Orthorhombic ZrV3B4 from first principles

ZrV3B4 was built from ZrTa3B4 (Pmm2; itself a constructed crystal) by replacing Ta by V.

How was it computed?
The geometry is from r2SCAN (our DFT code, 500 eV cutoff) under symmetry constraints. Values from PBEsol (our DFT code) follow a separate relaxation.

Computing times, on virtual CPUs of a shared AMD EPYC server
Method | k-points | One run
r2SCAN (our DFT code) | 12×11×4 | 75 s on 1 CPU
PBEsol (our DFT code) | 12×11×4 | 41 s on 1 CPU
LAK (VASP) | 12×11×4 | not given
HSE06 (our DFT code) | 10×9×3 | 85 s on 2 CPUs
One run is the wall time to compute the 8-atom cell from scratch, at fixed geometry with those k-points, plus any analysis of its bands, orbitals and charges, which differs between methods.

The resistivity is only the part that phonons cause in a perfect, ordered crystal, by the Boltzmann equation with harmonic phonons and no thermal expansion. In tests, half of 74 compounds measured 1.1 to 2 times r2SCAN's value, or 1.2 to 2.1 times PBEsol's, in part from their defects. A quarter measured more, carbides often several times as much, and a few about a third less than was computed. The mean over directions is the inverse of the mean conductivity, and is near a polycrystal's value.

Where are the atoms?
{"space_group": "Pmm2 (No. 25)", "abc_angstrom": [3.026, 3.131, 8.568], "angles": [90, 90, 90], "sites": [["B", "1a", 0, 0, 0.3069], ["B", "1b", 0, 0.5, 0.7738], ["B", "1c", 0.5, 0, 0.4241], ["B", "1d", 0.5, 0.5, 0.877], ["Zr", "1a", 0, 0, 0.0057], ["V", "1b", 0, 0.5, 0.5014], ["V", "1c", 0.5, 0, 0.6957], ["V", "1d", 0.5, 0.5, 0.2346]]}

What does the calculation predict?
Property | Method and value
Formation energy (eV/atom) | r2SCAN gives −0.788, PBEsol gives −0.786
Volume per atom (Å³) | r2SCAN gives 10.14, PBEsol gives 9.97
Resistivity from phonons at 300 K (mean over directions), in μΩ cm | r2SCAN gives 23.7, PBEsol gives 20.2
Bulk modulus (GPa) | PBEsol gives 245

It has no band gap in r2SCAN, and the states at the Fermi level are mainly V d. It has none in HSE06 either.

What is known of its stability?
At 0 K, r2SCAN finds no imaginary vibration in a supercell of 256 atoms.